Relaxed structures: amorphous SiO2/HfO2 with an oxide layer of 75% Sr and 25% P

Each slab has the added oxide between SiO2 below and HfO2 above. Learned potentials melted, quenched and relaxed it. DFT then relaxed only its middle, for up to 12 steps.

A slab (Hf24O107P2Si24Sr6), relaxed in r2SCAN:
163
Lattice="10.5 0 0 0 10.5 0 0 0 30" pbc="T T F"
O 0.847 8.879 5.386
O 0.932 1.259 5.602
O 0.265 6.257 5.713
O 2.784 7.264 5.728
Si 1.23 7.497 6.156
Si 0.783 10.255 6.237
O 1.045 3.868 6.307
O 5.348 8.243 6.338
O 8.918 4.305 6.375
O 4.71 5.647 6.466
Si 10.377 4.962 6.62
Si 4.135 7.156 6.585
Si 1.398 2.364 6.731
O 9.794 10.191 6.833
O 8.168 1.87 6.957
O 2.973 2.084 7.032
O 4.761 0.127 7.122
O 6.418 3.913 7.153
Si 7.937 3.423 7.33
O 7.31 9.97 7.338
O 2.071 10.156 7.255
Si 5.804 9.42 7.406
Si 8.584 0.428 7.58
Si 3.33 0.616 7.662
Si 5.347 4.935 7.782
O 1.03 7.616 7.786
O 0.608 2.029 8.112
O 3.703 7.353 8.144
O 10.328 5.417 8.182
O 4.253 4.157 8.691
O 5.888 6.121 8.804
O 8.192 3.64 8.903
O 5.713 8.797 8.91
Si 0.256 6.779 8.951
O 9.165 0.664 9.102
Si 4.938 7.411 9.2
O 3.46 0.611 9.269
Si 10.363 1.669 9.579
O 1.425 6.298 9.994
O 9.603 7.393 9.995
Si 4.726 3.607 10.214
O 6.239 2.879 10.326
Si 7.919 3.223 10.399
O 1.158 1.239 10.465
Si 2.781 1.242 10.581
O 9.425 2.547 10.594
O 3.505 2.683 10.724
O 4.646 7.413 10.763
O 4.702 4.84 11.259
O 7.932 4.272 11.587
Si 1.437 6.071 11.582
Si 9.425 7.543 11.652
O 3.21 0.332 11.824
Si 4.4 6.291 11.908
O 1.093 4.573 12.043
O 9.114 9.03 12.183
O 2.816 6.532 12.255
O 0.388 7.144 12.263
O 8.307 6.617 12.425
O 5.899 10.417 12.606
Si 4.377 0.223 12.944
O 9.045 1.12 12.862
Si 8.202 5.033 12.976
O 5.129 6.492 13.277
Si 9.254 10.167 13.353
Si 0.695 4.29 13.626
O 9.614 4.7 13.702
Sr 7.043 1.858 13.847
O 4.417 1.523 13.979
O 1.025 2.783 14.046
O 3.815 9.588 14.007
O 7.146 4.556 14.059
Sr 6.281 8.358 14.101
O 1.445 5.417 14.548
Sr 1.988 7.966 14.46
O 10.463 9.751 14.479
O 8.139 9.962 14.66
Sr 4.951 4.837 15.105
Hf 4.186 0.366 15.677
Si 9.398 10.091 15.809
Hf 1.319 2.151 15.931
O 2.328 0.426 16.135
O 9.608 1.196 16.142
O 6.251 6.701 16.058
O 5.928 1.429 16.245
O 2.804 3.413 16.188
O 5.084 9.216 16.197
O 3.309 6.569 16.27
O 0.082 3.736 16.501
Sr 8.424 5.631 16.486
Hf 1.782 5.139 16.608
O 6.47 3.755 16.864
O 9.313 9.151 17.049
Hf 4.878 7.559 17.209
O 0.38 6.469 17.255
P 6.131 2.398 17.443
Hf 9.431 2.492 17.816
O 0.864 1.952 18.172
O 7.321 1.906 18.318
O 4.848 2.287 18.291
O 8.995 4.317 18.483
O 2.352 5.21 18.601
O 6.485 7.885 18.658
O 3.909 8.593 18.733
O 5.085 5.85 18.879
Hf 1.096 6.78 19.115
O 1.245 8.712 19.255
Sr 9.356 9.19 19.536
O 9.319 1.441 19.575
P 6.119 6.778 19.635
O 7.41 6.126 20.048
O 2.805 0.506 20.207
Hf 0.991 1.793 20.176
Hf 4.257 1.896 20.233
O 2.642 3.185 20.283
Hf 3.583 5.046 20.277
Hf 2.938 8.919 20.3
Hf 9.002 4.91 20.375
O 10.117 6.681 20.396
O 2.577 6.845 20.598
O 5.862 0.66 20.672
Hf 7.685 1.73 20.719
O 0.023 3.559 20.838
O 5.053 3.682 20.836
O 0.294 0.096 20.948
O 7.623 3.554 20.89
O 5.306 7.195 20.857
O 3.967 1.848 22.456
O 9.214 1.846 22.453
O 3.962 5.34 22.459
O 9.211 5.34 22.46
O 3.965 8.839 22.46
O 9.213 8.837 22.458
O 6.491 1.841 22.648
O 1.239 1.843 22.653
O 1.237 5.342 22.662
O 6.488 5.34 22.656
O 1.239 8.839 22.656
O 6.489 8.84 22.653
Hf 0.127 0.091 22.94
Hf 5.377 0.091 22.942
Hf 0.124 3.591 22.945
Hf 5.374 3.59 22.941
Hf 0.124 7.091 22.949
Hf 5.374 7.089 22.943
Hf 2.712 1.842 24.041
Hf 7.961 1.842 24.037
Hf 2.71 5.34 24.045
Hf 7.959 5.339 24.044
Hf 2.71 8.839 24.044
Hf 7.96 8.839 24.041
O 4.005 0.093 24.412
O 9.253 0.093 24.407
O 4.003 3.59 24.415
O 9.253 3.59 24.417
O 4.002 7.09 24.413
O 9.252 7.091 24.419
O 1.564 0.092 24.467
O 6.814 0.093 24.466
O 1.562 3.589 24.472
O 6.812 3.59 24.466
O 1.562 7.093 24.476
O 6.811 7.091 24.469
